Relaxed structures from a DFT study of an O vacancy in a stack of amorphous SiO2 between TaN(001) electrodes with 4.0 more O per nm²

They can include metastable forms and reference structures, such as a clean host or a free molecule. Learned potentials proposed many of the starting structures, and made any amorphous part.

A periodic cell (N65O103Si47Ta65), relaxed in HSE06:
280
Lattice="11.2093 0 0 0 11.2093 0 0.1542 0.5646 28.8184" pbc="T T T"
Ta 10.71 2.947 0.041
Ta 0.309 9.736 0.002
N 0.006 0.776 0.075
N 8.555 2.394 0.061
N 1.688 3.288 0.066
N 6.057 4.211 0.078
N 3.326 5.973 0.107
N 7.703 6.882 0.122
Ta 9.909 7.406 0.102
N 0.897 7.627 0.091
Ta 7.175 8.962 0.098
N 6.882 11.176 0.078
Ta 9.121 0.284 0.25
Ta 2.239 1.089 0.214
N 10.272 5.139 0.166
N 8.155 4.76 1.606
Ta 5.173 8.622 2.016
N 6.395 2.055 2.148
N 4.016 3.927 2.106
N 1.104 5.33 2.092
N 5.507 6.397 2.134
Ta 2.559 10.324 2.1
Ta 4.144 1.718 2.153
N 10.788 2.899 2.177
Ta 1.863 3.289 2.229
Ta 3.224 5.971 2.246
N 3.028 8.143 2.205
N 7.42 8.866 2.234
Ta 9.564 9.525 2.162
N 8.819 0.489 2.269
Ta 11.039 0.665 2.268
Ta 8.526 2.703 2.289
Ta 6.191 4.272 2.292
Ta 10.155 5.045 2.328
Ta 7.741 6.703 2.332
N 9.914 7.297 2.264
Ta 0.974 7.516 2.285
N 0.528 9.756 2.308
N 4.658 10.785 2.278
Ta 6.771 10.943 2.262
N 1.969 1.168 2.367
N 4.411 1.574 4.327
Ta 6.487 2.239 4.314
Ta 10.616 3.015 4.28
Ta 3.779 3.7 4.261
Ta 1.323 5.608 4.264
Ta 5.707 6.363 4.279
N 5.047 8.447 4.256
Ta 9.146 0.245 4.386
N 0.045 0.944 4.404
N 1.582 3.433 4.445
Ta 8.166 4.685 4.44
N 3.545 5.896 4.441
Ta 9.804 7.071 4.367
N 0.689 7.758 4.42
Ta 7.194 9.008 4.449
N 9.403 9.264 4.388
N 2.557 10.281 4.352
N 6.926 11.251 4.359
N 8.597 2.435 4.502
Ta 0.316 9.933 4.541
Ta 4.768 10.608 4.511
Ta 2.219 1.318 4.585
N 5.936 4.273 4.55
N 7.727 6.856 4.621
Ta 2.919 8.037 4.557
N 10.382 5.068 4.655
N 8.91 0.44 6.521
Ta 11.152 0.604 6.55
Ta 4.101 1.692 6.513
N 6.309 1.949 6.473
Ta 5.317 8.663 6.496
Ta 6.754 10.99 6.49
Ta 1.812 3.219 6.619
N 3.869 3.871 6.554
N 8.235 4.624 6.608
Ta 3.293 6.038 6.602
N 9.986 7.209 6.637
Ta 1.023 7.58 6.558
N 7.471 8.834 6.639
Ta 9.472 9.522 6.617
Ta 2.434 10.141 6.56
N 2.025 1.046 6.721
Ta 8.457 2.525 6.729
N 10.767 2.84 6.722
N 1.284 5.414 6.662
N 5.582 6.4 6.667
N 3.181 8.163 6.696
N 4.562 10.745 6.67
Ta 6.011 4.172 6.787
N 0.382 9.629 6.754
Ta 10.44 5.004 6.922
Ta 7.813 6.696 6.859
N 4.299 1.675 8.648
Ta 6.52 2.231 8.603
N 6.83 11.159 8.622
Ta 9.06 0.183 8.721
N 11.182 0.743 8.749
N 3.431 5.913 8.724
N 0.884 7.589 8.739
N 5.157 8.559 8.679
N 2.504 10.246 8.71
N 1.784 3.335 8.831
Ta 8.252 4.711 8.774
Ta 9.862 7.166 8.767
Ta 2.928 8.112 8.808
N 9.435 9.266 8.796
Ta 4.793 10.643 8.777
Ta 2.161 1.272 8.852
N 8.673 2.497 8.855
Ta 4.098 3.861 8.876
Ta 5.636 6.429 8.936
Ta 7.274 8.932 8.857
Ta 0.323 9.846 8.924
Ta 10.753 2.996 9.008
N 6.187 4.352 9.042
Ta 1.176 5.369 9.041
N 7.739 6.84 9.102
N 10.271 5.104 9.246
O 8.694 11.372 10.575
O 2.436 1.135 10.736
O 3.163 8.305 10.669
O 7.045 9.055 10.733
O 4.609 10.879 10.672
O 4.23 3.709 10.8
O 5.221 6.698 10.807
O 0.184 9.516 10.807
O 10.969 2.48 10.945
O 1.495 5.471 10.993
O 9.503 7.692 11.447
Si 3.636 0.538 11.64
Si 4.203 7.608 11.693
O 6.738 3.197 11.765
O 9.15 3.924 11.764
Si 5.12 3.164 12.023
Si 10.465 8.967 12
Si 10.045 2.651 12.245
O 7.538 5.755 12.23
Si 8.522 11.244 12.153
O 4.551 1.681 12.34
Si 6.596 9.214 12.276
Si 2.019 5.659 12.514
O 5.067 8.731 12.505
Si 7.785 4.182 12.587
O 3.233 6.746 12.647
Si 8.469 7.019 12.609
O 9.572 10.125 12.645
O 8.976 1.477 12.666
O 7.044 10.742 12.654
O 2.924 10.803 12.746
O 7.511 8.19 13.139
O 5.167 4.142 13.303
O 2.651 4.387 13.297
O 0.082 8.395 13.251
O 0.808 5.979 13.528
O 10.552 2.963 13.779
O 9.468 6.546 13.77
Si 10.979 7.037 14.084
O 8.143 3.902 14.162
Si 3.924 4.439 14.283
Si 2.495 10.767 14.272
O 1.032 11.434 14.722
Si 9.399 3.134 14.935
O 2.079 9.364 15.069
O 4.403 5.709 15.176
O 3.671 11.437 15.17
O 3.731 3.196 15.288
O 8.729 1.809 15.627
O 10.996 7.226 15.675
O 6.155 2.185 15.844
Si 1.004 10.304 15.938
O 10.121 3.88 16.204
Si 4.786 2.79 16.436
O 10.802 9.683 16.409
Si 7.442 1.516 16.553
O 7.096 11.146 16.719
Si 4.832 5.679 16.752
Si 10.277 8.157 16.784
Si 3.512 11.418 16.795
O 8.661 7.891 16.852
O 6.109 6.668 17.011
O 1.961 10.966 17.122
O 5.231 4.159 17.19
O 4.014 1.672 17.319
O 4.56 10.356 17.406
O 3.426 5.957 17.521
Si 10.848 3.574 17.629
O 1.064 4.4 17.714
Si 7.279 7.588 17.709
O 11.005 1.94 17.824
Si 6.112 10.477 17.839
O 7.611 2.11 18.079
O 6.627 8.994 18.098
O 10.952 7.824 18.184
Si 2.316 5.207 18.435
O 9.908 4.053 18.872
Si 0.476 1.2 19.112
O 1.978 1.746 19.08
O 7.707 6.907 19.1
O 6.202 11.411 19.161
O 3.122 4.119 19.333
O 1.724 6.424 19.309
O 0.48 10.815 19.416
Si 7.188 1.45 19.505
Si 0.361 7.244 19.544
Si 2.781 2.718 20.058
O 10.52 6.213 20.134
O 8.5 0.82 20.219
Si 9.806 4.801 20.303
O 4.041 1.802 20.45
O 10.987 1.778 20.451
O 6.441 2.49 20.534
O 0.596 8.459 20.555
Si 7.871 6.688 20.684
O 8.287 5.127 20.795
Si 0.457 10.027 20.853
O 1.845 3.097 21.334
Si 5.219 1.985 21.523
O 10.541 4.051 21.518
O 8.949 7.654 21.497
O 7.661 9.921 21.494
O 10.252 10.424 21.546
Si 8.787 11.094 21.503
Si 0.283 2.769 21.599
O 6.638 7.367 21.58
O 1.702 10.331 21.868
Si 7.717 8.476 22.193
O 5.976 0.819 22.36
O 4.339 2.655 22.751
O 8.548 0.74 22.867
O 11.331 2.052 23.014
Si 2.255 10.268 23.4
Si 7.101 1.007 23.525
O 3.437 11.395 23.546
O 7.79 8.702 23.785
Si 3.686 1.75 23.969
O 2.84 8.849 23.952
O 7.081 2.485 24.196
O 0.958 10.53 24.313
Si 0.668 2.336 24.493
O 2.258 2.135 24.576
O 6.742 11.145 24.658
O 0.593 3.919 24.774
O 3.949 6.656 25.002
O 5.718 4.589 25.051
O 5.158 9.043 25.063
O 9.677 10.104 25.139
O 4.714 2.047 25.181
O 10.377 5.971 25.161
Si 3.739 8.267 25.179
Si 8.535 8.935 25.212
Si 6.02 3.009 25.318
O 11.035 1.31 25.448
Si 11.095 10.871 25.451
Si 6.033 10.202 25.743
Si 11.326 4.904 25.935
Si 4.814 5.627 25.925
Si 9.329 6.903 25.972
O 7.402 9.448 26.389
O 8.39 5.799 26.73
O 3.138 8.552 26.681
O 6.611 2.789 26.817
O 5.205 11.038 26.814
O 3.969 4.629 26.894
O 1.173 5.747 26.856
O 5.67 6.616 26.895
O 0.403 10.43 26.899
O 10.63 3.851 26.977
O 10.19 7.752 27.053
Ta 8.436 5.007 28.475
Ta 3.227 8.739 28.588
N 5.322 8.959 28.575
N 4.45 2.115 28.742
Ta 6.459 2.661 28.729
N 2.709 10.757 28.699
Ta 3.967 4.329 28.798
Ta 1.371 6.033 28.753
Ta 5.818 6.917 28.781
N 9.469 10.01 28.76
Ta 4.926 11.076 28.763

A periodic cell (N65O103Si47Ta65), relaxed in HSE06:
280
Lattice="11.2093 0 0 0 11.2093 0 0.1542 0.5646 28.8184" pbc="T T T"
Ta 10.711 2.97 0.036
Ta 0.311 9.749 -0.001
N 11.204 0.785 0.078
N 8.567 2.401 0.055
N 1.682 3.288 0.053
N 6.041 4.217 0.072
N 3.336 5.985 0.103
N 7.705 6.878 0.113
Ta 9.906 7.387 0.102
N 0.895 7.639 0.09
Ta 7.182 8.968 0.094
N 6.885 11.178 0.064
Ta 9.115 0.267 0.246
Ta 2.235 1.091 0.211
N 10.266 5.14 0.166
N 8.158 4.761 1.6
Ta 5.178 8.628 2.014
Ta 4.14 1.72 2.145
N 6.396 2.058 2.137
N 4.02 3.932 2.101
N 1.106 5.336 2.088
N 5.51 6.402 2.132
Ta 2.558 10.328 2.092
N 10.792 2.907 2.178
Ta 1.865 3.295 2.222
Ta 3.226 5.978 2.243
N 3.031 8.15 2.202
N 7.422 8.866 2.234
Ta 9.56 9.528 2.155
N 8.82 0.494 2.265
Ta 11.037 0.673 2.271
Ta 8.531 2.703 2.281
Ta 6.194 4.277 2.288
Ta 10.156 5.049 2.322
Ta 7.744 6.705 2.33
N 9.916 7.303 2.264
Ta 0.976 7.521 2.283
N 0.523 9.762 2.301
N 4.659 10.79 2.271
Ta 6.773 10.946 2.254
N 1.965 1.173 2.364
N 4.414 1.579 4.32
Ta 6.488 2.244 4.301
Ta 10.61 3.018 4.277
Ta 3.784 3.703 4.254
Ta 1.324 5.612 4.261
Ta 5.703 6.374 4.279
N 5.047 8.457 4.251
N 2.555 10.284 4.345
Ta 9.146 0.251 4.382
N 0.049 0.951 4.403
N 1.584 3.436 4.438
Ta 8.165 4.687 4.435
N 3.544 5.898 4.436
Ta 9.804 7.075 4.366
N 0.689 7.763 4.416
Ta 7.194 9.011 4.449
N 9.402 9.271 4.384
N 6.924 11.253 4.352
N 8.594 2.439 4.5
N 5.935 4.281 4.544
Ta 0.315 9.939 4.533
Ta 4.766 10.614 4.506
Ta 2.222 1.322 4.579
N 7.725 6.859 4.615
Ta 2.92 8.043 4.553
N 10.382 5.071 4.651
N 8.906 0.444 6.517
Ta 11.146 0.609 6.544
Ta 4.102 1.696 6.506
N 6.309 1.958 6.466
N 3.868 3.877 6.547
Ta 5.317 8.667 6.493
Ta 6.751 10.995 6.486
Ta 1.816 3.226 6.614
N 8.229 4.626 6.601
Ta 3.293 6.046 6.596
N 9.988 7.216 6.631
Ta 1.025 7.583 6.554
N 7.472 8.837 6.634
Ta 9.473 9.526 6.614
Ta 2.434 10.153 6.556
N 2.02 1.055 6.713
Ta 8.456 2.531 6.73
N 10.767 2.845 6.717
N 1.282 5.419 6.659
N 5.582 6.407 6.662
N 3.18 8.172 6.69
N 0.383 9.635 6.746
N 4.561 10.75 6.665
Ta 6.004 4.18 6.783
Ta 10.437 5.008 6.917
Ta 7.818 6.697 6.853
N 4.299 1.679 8.64
Ta 6.523 2.234 8.6
N 6.829 11.165 8.619
Ta 9.058 0.187 8.716
N 11.184 0.745 8.741
N 3.429 5.92 8.72
N 0.885 7.594 8.732
N 5.16 8.561 8.673
N 2.502 10.252 8.705
Ta 2.17 1.28 8.844
N 1.784 3.341 8.826
Ta 8.258 4.709 8.769
Ta 9.856 7.171 8.761
Ta 2.932 8.118 8.803
Ta 7.274 8.946 8.85
N 9.434 9.27 8.794
Ta 4.788 10.646 8.773
N 8.675 2.497 8.856
Ta 4.093 3.868 8.867
Ta 5.635 6.424 8.931
Ta 0.32 9.851 8.916
Ta 10.753 2.996 9
N 6.191 4.352 9.038
Ta 1.176 5.374 9.038
N 7.733 6.845 9.091
N 10.274 5.109 9.24
O 8.693 11.373 10.572
O 2.437 1.143 10.729
O 3.164 8.309 10.665
O 7.044 9.059 10.726
O 4.609 10.885 10.667
O 4.23 3.714 10.793
O 5.22 6.699 10.801
O 0.185 9.52 10.799
O 10.972 2.48 10.937
O 1.497 5.473 10.989
O 9.502 7.691 11.431
Si 3.635 0.544 11.634
Si 4.203 7.61 11.688
O 6.735 3.194 11.757
O 9.148 3.92 11.752
Si 5.117 3.169 12.017
Si 10.464 8.965 11.988
Si 8.522 11.242 12.149
Si 10.045 2.648 12.234
O 7.537 5.751 12.215
O 4.547 1.687 12.337
Si 6.598 9.213 12.27
Si 2.022 5.658 12.511
O 5.068 8.732 12.501
Si 7.784 4.179 12.576
O 3.235 6.747 12.643
Si 8.47 7.015 12.593
O 9.572 10.121 12.638
O 8.977 1.475 12.661
O 7.046 10.74 12.652
O 2.921 10.805 12.735
O 7.513 8.185 13.128
O 0.081 8.387 13.235
O 5.169 4.147 13.298
O 2.655 4.385 13.291
O 0.814 5.975 13.528
O 9.471 6.536 13.749
O 10.554 2.962 13.766
Si 10.978 7.032 14.071
O 8.143 3.897 14.151
Si 3.926 4.434 14.281
Si 2.491 10.768 14.26
O 1.032 11.444 14.709
Si 9.398 3.125 14.921
O 2.064 9.365 15.049
O 4.396 5.7 15.185
O 3.67 11.426 15.162
O 3.733 3.185 15.277
O 8.727 1.798 15.608
O 10.987 7.224 15.661
O 6.153 2.173 15.839
Si 0.992 10.308 15.919
O 10.123 3.864 16.19
Si 4.782 2.776 16.43
O 10.78 9.693 16.37
Si 7.443 1.5 16.539
O 7.094 11.13 16.701
Si 4.828 5.665 16.761
Si 10.284 8.164 16.771
Si 3.505 11.405 16.787
O 8.674 7.87 16.877
O 6.112 6.647 17.019
O 1.952 10.953 17.11
O 5.223 4.142 17.191
O 4.005 1.66 17.311
O 4.556 10.345 17.397
O 3.424 5.941 17.537
Si 10.845 3.556 17.616
O 1.059 4.385 17.714
Si 7.279 7.571 17.718
O 11.006 1.923 17.815
Si 6.11 10.463 17.823
O 7.624 2.088 18.064
O 11.024 7.877 18.149
O 6.624 8.981 18.083
Si 2.309 5.186 18.443
O 9.89 4.028 18.849
Si 0.468 1.191 19.113
O 1.974 1.722 19.08
O 7.688 6.901 19.119
O 6.208 11.396 19.146
O 3.111 4.095 19.34
O 1.708 6.393 19.328
O 0.467 10.807 19.421
Si 7.2 1.43 19.49
Si 0.361 7.25 19.519
O 10.45 6.244 20.023
Si 2.787 2.686 20.058
O 8.506 0.796 20.209
Si 9.806 4.809 20.262
O 4.055 1.774 20.432
O 10.979 1.789 20.445
O 6.455 2.472 20.518
O 0.589 8.443 20.557
Si 7.875 6.671 20.698
O 8.295 5.108 20.797
Si 0.454 10.013 20.856
O 1.867 3.045 21.351
Si 5.233 1.969 21.504
O 10.614 4.11 21.459
O 8.953 7.631 21.521
O 7.666 9.902 21.492
Si 8.788 11.079 21.501
Si 0.29 2.784 21.585
O 6.643 7.35 21.598
O 10.254 10.412 21.555
O 1.703 10.318 21.864
Si 7.72 8.463 22.204
O 5.982 0.803 22.349
O 4.358 2.651 22.727
O 8.547 0.733 22.859
O 11.275 2.102 23.008
Si 2.258 10.266 23.396
Si 7.101 1.003 23.517
O 3.443 11.391 23.534
O 7.791 8.707 23.792
Si 3.687 1.752 23.94
O 2.841 8.85 23.953
O 7.073 2.484 24.182
O 0.959 10.534 24.307
O 2.249 2.144 24.51
Si 0.66 2.355 24.475
O 6.743 11.149 24.658
O 0.61 3.934 24.779
O 5.717 4.592 25.049
O 3.949 6.659 25.002
O 5.159 9.045 25.066
O 9.679 10.117 25.142
O 4.7 2.056 25.164
O 10.38 5.98 25.155
Si 3.74 8.27 25.181
Si 8.54 8.945 25.217
Si 6.013 3.009 25.305
O 11.045 1.322 25.436
Si 11.1 10.883 25.446
Si 6.033 10.206 25.742
Si 11.331 4.917 25.934
Si 4.814 5.63 25.924
Si 9.335 6.911 25.967
O 7.404 9.455 26.392
O 8.392 5.805 26.719
O 3.137 8.556 26.681
O 6.607 2.783 26.804
O 5.203 11.046 26.809
O 3.968 4.635 26.894
O 1.176 5.763 26.852
O 5.671 6.622 26.892
O 0.405 10.445 26.896
O 10.634 3.861 26.974
O 10.197 7.753 27.051
Ta 8.377 5.018 28.464
Ta 3.22 8.746 28.589
N 5.323 8.97 28.572
N 4.46 2.132 28.742
Ta 6.492 2.664 28.717
Ta 1.378 6.041 28.749
N 2.71 10.767 28.687
Ta 3.947 4.335 28.8
Ta 5.817 6.934 28.777
N 9.48 9.995 28.754
Ta 4.923 11.086 28.755

A periodic cell (N65O104Si47Ta65), relaxed in HSE06:
281
Lattice="11.2093 0 0 0 11.2093 0 0.1542 0.5646 28.8184" pbc="T T T"
N 0.016 0.712 0.102
N 8.567 2.328 0.074
Ta 10.723 2.885 0.062
N 1.707 3.248 0.106
N 6.057 4.169 0.092
N 3.343 5.941 0.117
N 7.691 6.842 0.132
Ta 9.887 7.344 0.065
N 0.884 7.582 0.072
Ta 7.186 8.932 0.137
N 6.878 11.134 0.079
Ta 2.239 1.051 0.231
N 10.274 5.073 0.159
Ta 9.123 0.233 0.262
N 8.149 4.726 1.638
Ta 5.166 8.583 2.034
N 4.014 3.891 2.107
N 1.103 5.283 2.122
N 5.505 6.358 2.148
Ta 2.565 10.286 2.107
Ta 4.155 1.68 2.168
N 6.404 2.015 2.15
N 10.799 2.849 2.207
N 9.91 7.246 2.238
N 3.024 8.105 2.211
N 7.417 8.826 2.25
Ta 9.565 9.472 2.156
N 8.824 0.441 2.287
Ta 11.042 0.61 2.286
Ta 8.537 2.652 2.306
Ta 1.875 3.24 2.252
Ta 6.184 4.229 2.304
Ta 10.157 4.996 2.328
Ta 3.224 5.938 2.251
Ta 7.735 6.665 2.347
Ta 0.971 7.479 2.28
N 0.529 9.712 2.303
N 4.657 10.747 2.293
Ta 6.768 10.909 2.268
N 1.976 1.125 2.383
N 4.415 1.539 4.339
Ta 6.489 2.204 4.324
Ta 10.622 2.968 4.302
Ta 3.779 3.665 4.271
Ta 1.322 5.574 4.272
Ta 5.708 6.325 4.293
N 5.044 8.408 4.269
Ta 9.147 0.203 4.408
N 0.052 0.901 4.417
Ta 8.165 4.646 4.445
N 3.542 5.859 4.449
Ta 9.799 7.03 4.353
N 0.683 7.717 4.418
N 9.402 9.224 4.388
N 2.555 10.241 4.359
N 6.926 11.215 4.37
N 8.6 2.397 4.517
N 1.58 3.399 4.462
Ta 7.191 8.973 4.459
Ta 0.315 9.893 4.546
Ta 4.768 10.569 4.522
Ta 2.222 1.281 4.599
N 5.935 4.237 4.565
N 7.725 6.82 4.629
Ta 2.913 7.997 4.562
N 10.382 5.027 4.658
N 8.909 0.409 6.539
Ta 4.1 1.658 6.524
N 6.309 1.917 6.484
Ta 5.315 8.632 6.505
Ta 6.759 10.957 6.506
Ta 11.147 0.572 6.56
Ta 1.813 3.189 6.629
N 3.869 3.839 6.564
N 8.23 4.592 6.609
Ta 3.291 6.009 6.609
N 9.985 7.178 6.635
Ta 1.02 7.55 6.564
N 7.468 8.8 6.649
Ta 9.47 9.483 6.622
Ta 2.437 10.115 6.567
N 2.02 1.017 6.733
Ta 8.453 2.496 6.74
N 10.765 2.808 6.735
N 1.281 5.383 6.67
N 5.581 6.37 6.681
N 3.179 8.134 6.7
N 4.567 10.716 6.681
Ta 6.008 4.143 6.797
N 0.382 9.601 6.76
Ta 10.436 4.973 6.925
Ta 7.817 6.662 6.867
Ta 6.514 2.206 8.616
N 6.83 11.133 8.636
N 4.297 1.644 8.659
N 3.426 5.887 8.732
N 0.883 7.565 8.741
N 5.157 8.528 8.687
N 2.5 10.219 8.717
Ta 9.061 11.364 8.733
N 11.183 0.714 8.76
N 1.781 3.308 8.842
Ta 8.252 4.677 8.782
Ta 9.856 7.138 8.77
Ta 2.93 8.087 8.813
N 9.432 9.239 8.805
Ta 4.79 10.613 8.79
Ta 2.166 1.243 8.862
N 8.673 2.466 8.862
Ta 4.089 3.832 8.884
Ta 5.633 6.394 8.949
Ta 7.269 8.911 8.868
Ta 0.321 9.817 8.934
Ta 10.754 2.971 9.02
Ta 1.171 5.345 9.045
N 6.183 4.324 9.053
N 7.732 6.814 9.106
N 10.268 5.08 9.248
O 8.7 11.356 10.588
O 2.434 1.103 10.747
O 3.165 8.297 10.671
O 7.046 9.033 10.743
O 4.606 10.85 10.684
O 4.217 3.683 10.805
O 5.21 6.676 10.817
O 0.188 9.501 10.818
O 10.966 2.473 10.959
O 1.469 5.477 10.998
O 9.508 7.689 11.466
Si 3.635 0.512 11.654
Si 4.2 7.599 11.7
O 6.73 3.192 11.761
O 9.136 3.916 11.752
Si 5.113 3.144 12.026
Si 10.47 8.961 12.018
O 7.539 5.762 12.22
Si 8.528 11.239 12.167
O 4.556 1.658 12.343
Si 10.038 2.655 12.255
Si 6.599 9.204 12.286
Si 1.999 5.666 12.516
O 5.07 8.717 12.511
Si 7.773 4.188 12.576
O 3.214 6.752 12.649
Si 8.473 7.017 12.624
O 8.98 1.473 12.679
O 9.58 10.122 12.661
O 7.048 10.734 12.658
O 2.93 10.784 12.769
O 7.514 8.187 13.156
O 5.159 4.127 13.299
O 2.643 4.386 13.269
O 0.086 8.395 13.273
O 0.808 5.982 13.556
O 10.54 3 13.784
O 9.47 6.542 13.786
Si 10.977 7.04 14.111
O 8.13 3.935 14.152
Si 3.912 4.463 14.26
Si 2.505 10.77 14.298
O 1.029 11.417 14.736
Si 9.39 3.194 14.941
O 4.406 5.753 15.112
O 2.113 9.375 15.123
O 3.673 11.478 15.178
O 3.699 3.251 15.296
O 8.725 1.869 15.63
O 10.987 7.244 15.702
O 6.136 2.25 15.8
Si 1.028 10.315 15.979
O 10.087 3.964 16.209
Si 4.781 2.861 16.424
Si 7.42 1.604 16.537
O 10.846 9.681 16.486
Si 4.82 5.755 16.692
O 7.1 11.234 16.731
O 8.613 7.975 16.763
Si 10.239 8.171 16.798
Si 3.527 11.483 16.805
O 6.072 6.775 16.948
O 1.978 11.028 17.137
O 5.232 4.243 17.153
O 4.03 1.74 17.319
O 3.407 6.036 17.436
O 4.575 10.431 17.431
Si 10.825 3.679 17.637
O 1.043 4.502 17.685
Si 7.254 7.67 17.652
O 10.973 2.043 17.826
Si 6.127 10.566 17.861
O 7.551 2.258 18.04
O 6.64 9.077 18.109
O 10.745 7.753 18.247
Si 2.298 5.326 18.377
O 9.923 4.181 18.902
O 1.966 1.901 19.03
O 7.706 6.931 19.008
Si 0.487 1.301 19.089
O 1.726 6.585 19.199
O 6.218 11.533 19.16
O 3.106 4.265 19.307
O 0.53 10.913 19.381
Si 7.165 1.611 19.48
Si 0.331 7.293 19.566
Si 2.748 2.868 20.03
O 8.525 1.083 20.184
O 10.68 6.202 20.337
O 3.995 1.937 20.428
Si 9.81 4.868 20.371
O 11.019 1.833 20.451
O 6.387 2.625 20.515
O 0.571 8.56 20.503
Si 7.848 6.802 20.606
O 8.287 5.259 20.795
Si 0.464 10.123 20.816
O 7.691 10.076 21.128
O 1.798 3.262 21.295
O 6.609 7.551 21.434
O 8.924 7.806 21.369
Si 8.794 11.241 21.381
Si 5.181 2.07 21.497
O 10.255 10.559 21.474
Si 0.272 2.824 21.613
O 10.409 4.01 21.592
O 1.704 10.37 21.857
Si 7.686 8.704 21.965
O 5.967 0.884 22.283
O 8.51 0.752 22.817
O 4.299 2.658 22.766
O 0.202 2.047 23.005
Si 2.283 10.254 23.377
Si 7.072 1.064 23.469
O 7.7 9.211 23.49
O 3.507 11.341 23.516
O 2.831 8.814 23.923
Si 3.724 1.695 23.976
O 7.089 2.542 24.146
O 1.005 10.524 24.317
Si 0.735 2.272 24.497
O 2.298 1.969 24.635
O 6.621 11.286 24.645
O 0.788 3.853 24.791
O 8.624 7.549 24.934
Si 8.416 9.14 24.945
O 3.97 6.65 25.006
O 5.129 9.077 25.031
O 5.735 4.59 25.061
O 9.699 10.115 25.053
O 4.744 2.046 25.177
O 10.488 5.773 25.225
Si 3.737 8.26 25.159
Si 6.046 3.011 25.31
O 11.037 1.286 25.429
Si 11.11 10.852 25.426
Si 5.985 10.259 25.699
Si 4.83 5.62 25.931
Si 0.285 4.778 25.983
Si 9.373 6.624 25.982
O 7.398 9.528 26.222
O 8.415 5.571 26.744
O 3.146 8.532 26.674
O 6.629 2.76 26.813
O 5.168 11.024 26.83
O 3.989 4.614 26.904
O 1.267 5.696 26.897
O 5.69 6.599 26.907
O 0.37 10.39 26.885
O 10.811 3.697 26.996
O 10.046 7.673 27.006
Ta 8.415 4.912 28.526
Ta 3.235 8.702 28.579
N 5.337 8.932 28.585
N 4.448 2.079 28.749
Ta 6.46 2.601 28.723
N 9.46 9.954 28.745
N 2.694 10.712 28.711
Ta 3.985 4.288 28.799
Ta 1.385 6.005 28.799
Ta 5.815 6.891 28.79
Ta 0.444 10.244 28.808
Ta 4.912 11.039 28.776
